Relaxed structures: Pnma CuSbS2(001) on Pm-3m SrTiO3(100)

2 cells of CuSbS2(001) on 3 of SrTiO3(100), with [010] along [010]; the film is strained by +3.5% and −3.1% in the plane and −0.9% along its normal. The learned potential PET-MAD placed the film on the substrate, for up to three pairs of terminations. DFT then relaxed up to 6 Å on each side of the interface, with the rest of the substrate held and the rest of the film rigid, and the same atoms of each slab alone.

The interface (16 Cu, 45 O, 32 S, 16 Sb, 15 Sr and 15 Ti atoms), relaxed in r2SCAN+rVV10:
139
Lattice="3.902 0 0 0 11.7059 0 0 0 60.48" pbc="T T F"
O 1.989 0.035 6.975
O 0.046 1.98 6.981
O 1.989 3.937 6.975
O 0.046 5.881 6.981
O 1.989 7.839 6.975
O 0.046 9.783 6.981
Ti 1.89 1.905 7.068
Ti 1.89 5.806 7.068
Ti 1.89 9.708 7.068
Sr 3.867 3.886 8.809
Sr 3.867 7.787 8.809
Sr 3.867 11.69 8.809
O 1.97 1.957 8.909
O 1.97 5.859 8.909
O 1.97 9.761 8.909
O 1.979 0.001 10.86
Ti 1.908 1.948 10.877
O 0.022 1.952 10.859
O 1.979 3.902 10.86
Ti 1.908 5.85 10.877
O 0.022 5.854 10.859
O 1.979 7.804 10.86
O 0.022 9.756 10.859
Ti 1.908 9.752 10.877
Sr 0 0 12.799
O 1.951 1.951 12.799
Sr 0 3.902 12.799
O 1.951 5.853 12.799
Sr 0 7.804 12.799
O 1.951 9.755 12.799
O 1.951 0 14.75
O 0 1.951 14.75
Ti 1.951 1.951 14.75
O 1.951 3.902 14.75
O 0 5.853 14.75
Ti 1.951 5.853 14.75
O 1.951 7.804 14.75
O 0 9.755 14.75
Ti 1.951 9.755 14.75
Sr 0 0 16.701
O 1.951 1.951 16.701
Sr 0 3.902 16.701
O 1.951 5.853 16.701
Sr 0 7.804 16.701
O 1.951 9.755 16.701
O 1.951 0 18.651
O 0 1.951 18.651
Ti 1.951 1.951 18.651
O 1.951 3.902 18.651
O 0 5.853 18.651
Ti 1.951 5.853 18.651
O 1.951 7.804 18.651
O 0 9.755 18.651
Ti 1.951 9.755 18.651
Sr 3.9 3.943 20.564
O 1.957 5.787 20.564
Sr 3.9 7.811 20.552
O 1.96 9.813 20.571
Sr 3.9 11.661 20.574
O 1.945 1.945 20.66
O 1.952 7.803 22.404
O 0.005 5.83 22.506
O 0.009 9.775 22.529
O 1.948 0.012 22.637
Ti 1.937 1.949 22.578
O 1.944 3.877 22.634
Ti 1.944 5.887 22.576
Ti 1.945 9.738 22.596
O 3.894 1.949 22.656
Sr 3.878 3.958 24.323
O 1.977 5.985 24.42
Sr 3.9 7.789 24.351
O 1.988 9.593 24.444
Sr 3.885 11.704 24.384
O 1.938 1.902 24.678
Cu 1.818 2.232 26.582
S 1.725 4.492 27.033
S 1.721 10.6 27.079
S 3.706 7.436 27.641
Cu 1.759 8.447 27.703
S 3.765 1.77 27.949
Sb 3.683 5.143 28.542
Sb 3.709 11.163 28.666
Sb 1.7 2.623 30.383
Sb 1.723 8.467 30.444
S 1.723 6.106 30.921
S 1.722 0.258 30.958
Cu 3.676 5.439 31.936
Cu 3.676 11.292 31.936
S 3.671 3.175 32.031
S 3.671 9.028 32.031
S 3.673 0.246 34.133
S 3.673 6.099 34.133
Cu 3.676 2.513 34.224
Cu 3.676 8.366 34.224
S 1.723 3.184 35.261
S 1.723 9.037 35.261
Sb 1.725 5.58 35.751
Sb 1.725 11.433 35.751
Sb 3.68 2.254 37.565
Sb 3.68 8.107 37.565
S 3.671 4.65 38.051
S 3.671 10.503 38.051
Cu 1.719 5.325 39.085
Cu 1.719 11.178 39.085
S 1.725 1.736 39.179
S 1.725 7.589 39.179
S 1.723 4.662 41.277
S 1.723 10.515 41.277
Cu 1.721 2.396 41.374
Cu 1.721 8.249 41.374
S 3.674 1.726 42.408
S 3.674 7.579 42.408
Sb 3.67 5.181 42.892
Sb 3.67 11.034 42.892
Sb 1.716 2.657 44.7
Sb 1.716 8.51 44.7
S 1.725 0.261 45.188
S 1.725 6.114 45.188
Cu 3.676 5.439 46.222
Cu 3.676 11.292 46.222
S 3.671 3.175 46.317
S 3.671 9.028 46.317
S 3.673 0.246 48.419
S 3.673 6.099 48.419
Cu 3.676 2.513 48.51
Cu 3.676 8.366 48.51
S 1.723 3.151 49.523
S 1.723 9.004 49.523
Sb 1.72 5.529 49.989
Sb 1.72 11.382 49.989
Sb 3.676 2.204 51.982
Sb 3.676 8.057 51.982
S 3.674 4.57 52.52
S 3.674 10.423 52.52
Cu 1.724 5.492 52.904
Cu 1.724 11.345 52.904
S 1.723 1.747 53.587
S 1.723 7.6 53.587

The strained slab of Pnma CuSbS2(001) alone (16 Cu, 32 S and 16 Sb atoms), relaxed in r2SCAN+rVV10:
64
Lattice="3.902 0 0 0 11.7059 0 0 0 40.32" pbc="T T F"
S 1.732 4.727 6.777
S 1.732 10.582 6.78
Cu 1.731 2.612 7.458
Cu 1.732 8.467 7.462
S 3.682 1.704 7.868
S 3.683 7.556 7.862
Sb 3.683 5.184 8.384
Sb 3.683 11.037 8.387
Sb 1.728 2.611 10.381
Sb 1.728 8.463 10.381
S 1.732 0.232 10.827
S 1.732 6.084 10.826
Cu 3.685 5.451 11.872
Cu 3.685 11.304 11.872
S 3.679 3.187 11.967
S 3.679 9.04 11.967
S 3.682 0.258 14.07
S 3.682 6.111 14.07
Cu 3.684 2.525 14.16
Cu 3.684 8.378 14.16
S 1.732 3.196 15.197
S 1.732 9.049 15.197
Sb 1.733 5.592 15.687
Sb 1.733 11.445 15.687
Sb 3.688 2.266 17.501
Sb 3.688 8.119 17.501
S 3.679 4.662 17.987
S 3.679 10.515 17.987
Cu 1.728 5.337 19.022
Cu 1.728 11.19 19.022
S 1.734 1.748 19.116
S 1.734 7.601 19.116
S 1.731 4.674 21.213
S 1.731 10.527 21.213
Cu 1.729 2.408 21.311
Cu 1.729 8.261 21.311
S 3.682 1.738 22.344
S 3.682 7.59 22.344
Sb 3.678 5.193 22.828
Sb 3.678 11.046 22.828
Sb 1.725 2.669 24.636
Sb 1.725 8.522 24.636
S 1.734 0.273 25.125
S 1.734 6.126 25.125
Cu 3.685 5.451 26.158
Cu 3.685 11.304 26.158
S 3.679 3.187 26.253
S 3.679 9.04 26.253
S 3.682 0.258 28.355
Cu 3.684 2.525 28.446
S 3.682 6.111 28.355
Cu 3.684 8.378 28.446
S 1.732 3.163 29.459
S 1.732 9.016 29.459
Sb 1.729 5.54 29.925
Sb 1.729 11.393 29.925
Sb 3.685 2.216 31.918
Sb 3.685 8.069 31.918
S 3.682 4.582 32.456
S 3.682 10.435 32.456
Cu 1.733 5.504 32.84
Cu 1.733 11.357 32.84
S 1.731 1.759 33.523
S 1.731 7.612 33.523

The interface (16 Cu, 45 O, 32 S, 16 Sb, 15 Sr and 15 Ti atoms), relaxed in r2SCAN+rVV10:
139
Lattice="3.902 0 0 0 11.7059 0 0 0 60.48" pbc="T T F"
O 1.948 1.948 6.969
O 1.948 5.85 6.969
O 1.948 9.752 6.969
Sr 0.004 0.002 7.178
Sr 0.004 3.904 7.178
Sr 0.004 7.806 7.178
O 3.901 1.949 8.915
Ti 1.952 1.952 8.87
O 1.95 3.9 8.914
Ti 1.952 5.854 8.87
O 3.901 5.851 8.915
O 1.95 7.802 8.914
Ti 1.952 9.756 8.87
O 3.901 9.753 8.915
O 1.95 11.704 8.914
Sr 0.002 0.001 10.923
O 1.95 1.949 10.881
Sr 0.002 3.903 10.923
O 1.95 5.851 10.881
Sr 0.002 7.805 10.923
O 1.95 9.753 10.881
O 1.951 0 12.816
O 0 1.951 12.816
Ti 1.951 1.951 12.816
O 1.951 3.902 12.816
O 0 5.853 12.816
Ti 1.951 5.853 12.816
O 1.951 7.804 12.816
O 0 9.755 12.816
Ti 1.951 9.755 12.816
Sr 0 0 14.767
O 1.951 1.951 14.767
Sr 0 3.902 14.767
O 1.951 5.853 14.767
Sr 0 7.804 14.767
O 1.951 9.755 14.767
O 1.951 0 16.718
O 0 1.951 16.718
Ti 1.951 1.951 16.718
O 1.951 3.902 16.718
O 0 5.853 16.718
Ti 1.951 5.853 16.718
O 1.951 7.804 16.718
O 0 9.755 16.718
Ti 1.951 9.755 16.718
Sr 0 0 18.669
O 1.951 1.951 18.669
Sr 0 3.902 18.669
O 1.951 5.853 18.669
Sr 0 7.804 18.669
O 1.951 9.755 18.669
O 0.014 1.948 20.624
Ti 1.925 1.942 20.61
O 1.963 3.886 20.63
O 0.008 5.851 20.578
Ti 1.925 5.868 20.58
O 1.963 7.816 20.633
O 0.013 9.753 20.633
Ti 1.926 9.787 20.613
O 1.967 11.702 20.554
O 1.957 5.843 22.51
O 1.976 1.816 22.585
Sr 3.874 3.906 22.592
Sr 3.876 7.842 22.612
O 1.972 9.886 22.605
Sr 3.877 0.011 22.72
O 1.976 3.909 24.309
Ti 1.872 5.884 24.336
O 1.979 7.776 24.305
O 0.033 5.851 24.439
O 0.051 1.963 24.482
Ti 1.878 2.054 24.454
O 0.054 9.718 24.512
Ti 1.875 9.734 24.483
O 2.007 11.672 24.765
Cu 2.078 0.236 26.725
S 2.064 8.621 27.047
S 2.082 2.515 27.059
Cu 2.101 6.454 27.636
S 0.148 5.464 27.782
S 0.112 11.478 28.004
Sb 0.145 3.144 28.564
Sb 0.115 9.149 28.63
Sb 2.069 0.611 30.389
Sb 2.061 6.46 30.436
S 2.066 4.094 30.909
S 2.065 9.946 30.936
Cu 0.116 3.428 31.931
Cu 0.116 9.281 31.931
S 0.111 1.164 32.026
S 0.111 7.017 32.026
S 0.113 4.088 34.128
S 0.113 9.941 34.128
Cu 0.116 0.501 34.219
Cu 0.116 6.354 34.219
S 2.065 1.173 35.256
S 2.065 7.026 35.256
Sb 2.067 3.569 35.746
Sb 2.067 9.422 35.746
Sb 0.12 0.243 37.56
Sb 0.12 6.096 37.56
S 0.111 2.639 38.045
S 0.111 8.492 38.045
Cu 2.062 3.314 39.08
Cu 2.062 9.167 39.08
S 2.068 5.578 39.174
S 2.068 11.431 39.174
S 2.065 2.651 41.272
S 2.065 8.504 41.272
Cu 2.063 0.384 41.369
Cu 2.063 6.237 41.369
S 0.114 5.567 42.403
S 0.114 11.42 42.403
Sb 0.11 3.17 42.887
Sb 0.11 9.023 42.887
Sb 2.059 0.646 44.695
Sb 2.059 6.499 44.695
S 2.068 4.103 45.183
S 2.068 9.956 45.183
Cu 0.116 3.428 46.217
Cu 0.116 9.281 46.217
S 0.111 1.164 46.312
S 0.111 7.017 46.312
S 0.113 4.088 48.414
S 0.113 9.941 48.414
Cu 0.116 0.501 48.504
Cu 0.116 6.354 48.504
S 2.066 1.14 49.518
S 2.066 6.993 49.518
Sb 2.063 3.517 49.984
Sb 2.063 9.37 49.984
Sb 0.117 0.193 51.977
Sb 0.117 6.046 51.977
S 0.114 2.559 52.514
S 0.114 8.412 52.514
Cu 2.066 3.48 52.899
Cu 2.066 9.333 52.899
S 2.065 5.588 53.582
S 2.065 11.441 53.582

The interface (16 Cu, 45 O, 32 S, 16 Sb, 15 Sr and 15 Ti atoms), relaxed in r2SCAN+rVV10:
139
Lattice="3.902 0 0 0 11.7059 0 0 0 60.48" pbc="T T F"
O 1.948 1.948 6.895
O 1.948 5.85 6.895
O 1.948 9.752 6.895
Sr 0.004 0.002 7.104
Sr 0.004 3.904 7.104
Sr 0.004 7.806 7.104
O 3.901 1.949 8.841
Ti 1.952 1.952 8.796
O 1.95 3.9 8.84
Ti 1.952 5.854 8.796
O 3.901 5.851 8.841
O 1.95 7.802 8.84
Ti 1.952 9.756 8.796
O 3.901 9.753 8.841
O 1.95 11.704 8.84
Sr 0.002 0.001 10.849
O 1.95 1.949 10.807
Sr 0.002 3.903 10.849
O 1.95 5.851 10.807
Sr 0.002 7.805 10.849
O 1.95 9.753 10.807
O 1.951 0 12.742
O 0 1.951 12.742
Ti 1.951 1.951 12.742
O 1.951 3.902 12.742
O 0 5.853 12.742
Ti 1.951 5.853 12.742
O 1.951 7.804 12.742
O 0 9.755 12.742
Ti 1.951 9.755 12.742
Sr 0 0 14.693
O 1.951 1.951 14.693
Sr 0 3.902 14.693
O 1.951 5.853 14.693
Sr 0 7.804 14.693
O 1.951 9.755 14.693
O 1.951 0 16.644
O 0 1.951 16.644
Ti 1.951 1.951 16.644
O 1.951 3.902 16.644
O 0 5.853 16.644
Ti 1.951 5.853 16.644
O 1.951 7.804 16.644
O 0 9.755 16.644
Ti 1.951 9.755 16.644
Sr 0 0 18.595
O 1.951 1.951 18.595
Sr 0 3.902 18.595
O 1.951 5.853 18.595
Sr 0 7.804 18.595
O 1.951 9.755 18.595
Ti 1.917 1.95 20.522
O 1.969 3.902 20.512
O 0.014 5.862 20.544
O 1.964 7.814 20.543
Ti 1.923 9.725 20.502
O 0.011 9.772 20.513
O 1.965 0.025 20.559
O 0.014 1.955 20.558
Ti 1.923 5.815 20.559
O 1.971 9.771 22.445
O 1.966 2.046 22.533
O 1.973 5.814 22.503
Sr 3.864 7.747 22.525
Sr 3.874 11.683 22.51
Sr 3.871 3.921 22.663
O 1.982 0.01 24.304
O 1.985 7.845 24.318
Ti 1.871 9.697 24.279
Ti 1.898 1.822 24.361
O 0.047 5.913 24.384
O 0.039 9.783 24.398
O 0.041 1.967 24.487
Ti 1.847 5.906 24.451
O 1.99 3.983 24.583
Sb 2.071 3.579 26.942
S 2.03 6.011 27.134
Sb 2.054 9.763 27.231
S 2.043 0.342 27.713
Cu 0.081 6.631 28.218
Cu 0.09 1.029 28.616
S 0.119 3.269 28.62
S 0.094 8.867 28.616
S 0.084 6.146 30.636
S 0.086 0.22 30.719
Cu 0.089 9.653 30.747
Cu 0.089 3.886 30.827
S 2.04 3.172 31.818
S 2.04 9.025 31.818
Sb 2.036 0.774 32.302
Sb 2.036 6.627 32.302
Sb 0.083 4.103 34.11
Sb 0.083 9.956 34.11
S 0.091 1.707 34.598
S 0.091 7.56 34.598
Cu 2.042 1.032 35.632
Cu 2.042 6.885 35.632
S 2.037 4.621 35.727
S 2.037 10.474 35.727
S 2.039 1.692 37.829
S 2.039 7.546 37.829
Cu 2.042 3.959 37.92
Cu 2.042 9.812 37.92
S 0.089 4.63 38.957
S 0.089 10.483 38.957
Sb 0.091 1.173 39.447
Sb 0.091 7.026 39.447
Sb 2.046 3.7 41.261
Sb 2.046 9.553 41.261
S 2.037 0.243 41.746
S 2.037 6.096 41.746
Cu 0.086 0.919 42.781
Cu 0.086 6.772 42.781
S 0.091 3.182 42.875
S 0.091 9.035 42.875
S 0.089 0.255 44.973
S 0.089 6.108 44.973
Cu 0.087 3.842 45.07
Cu 0.087 9.695 45.07
S 2.04 3.172 46.104
S 2.04 9.025 46.104
Sb 2.036 0.774 46.588
Sb 2.036 6.627 46.588
Sb 0.083 4.103 48.396
Sb 0.083 9.956 48.396
S 0.091 1.707 48.884
S 0.091 7.56 48.884
Cu 2.041 1.036 49.888
Cu 2.041 6.889 49.888
S 2.035 4.621 49.994
S 2.035 10.474 49.994
S 2.038 1.727 52.068
S 2.038 7.58 52.068
Cu 2.057 3.98 52.189
Cu 2.057 9.833 52.189
S 0.101 4.6 53.2
S 0.101 10.453 53.2
Sb 0.089 1.07 53.606
Sb 0.089 6.923 53.606

The strained slab of Pnma CuSbS2(001) alone (16 Cu, 32 S and 16 Sb atoms), relaxed in r2SCAN+rVV10:
64
Lattice="3.902 0 0 0 11.7059 0 0 0 40.32" pbc="T T F"
Sb 2.034 3.808 6.873
Sb 2.034 9.661 6.873
S 2.034 0.271 7.31
S 2.035 6.124 7.31
Cu 0.083 0.885 8.304
Cu 0.084 6.738 8.304
S 0.084 3.132 8.403
S 0.084 8.985 8.403
S 0.079 0.251 10.495
S 0.079 6.104 10.495
Cu 0.08 3.835 10.576
Cu 0.08 9.688 10.576
S 2.031 3.167 11.624
S 2.031 9.02 11.624
Sb 2.027 0.77 12.108
Sb 2.027 6.623 12.108
Sb 0.074 4.099 13.916
Sb 0.074 9.951 13.916
S 0.083 1.703 14.404
S 0.083 7.556 14.404
Cu 2.034 1.028 15.438
Cu 2.034 6.881 15.438
S 2.028 4.617 15.533
S 2.028 10.47 15.533
S 2.031 1.688 17.635
S 2.031 7.541 17.635
Cu 2.033 3.954 17.726
Cu 2.033 9.807 17.726
S 0.081 4.625 18.763
S 0.081 10.478 18.763
Sb 0.082 1.168 19.253
Sb 0.082 7.021 19.253
Sb 2.037 3.695 21.067
Sb 2.037 9.549 21.067
S 2.028 0.238 21.552
S 2.028 6.091 21.552
Cu 0.077 0.914 22.587
Cu 0.077 6.767 22.587
S 0.083 3.177 22.681
S 0.083 9.03 22.681
S 0.08 0.251 24.779
S 0.08 6.103 24.779
Cu 0.078 3.837 24.876
Cu 0.078 9.69 24.876
S 2.031 3.167 25.91
S 2.031 9.02 25.91
Sb 2.027 0.77 26.394
Sb 2.027 6.623 26.394
Sb 0.074 4.099 28.202
Sb 0.074 9.951 28.202
S 0.083 1.703 28.69
S 0.083 7.556 28.69
Cu 2.033 1.031 29.694
Cu 2.033 6.884 29.694
S 2.026 4.617 29.8
S 2.026 10.469 29.8
S 2.029 1.722 31.874
S 2.029 7.575 31.874
Cu 2.048 3.975 31.995
Cu 2.048 9.828 31.995
S 0.092 4.595 33.006
S 0.092 10.448 33.006
Sb 0.08 1.065 33.412
Sb 0.08 6.918 33.412
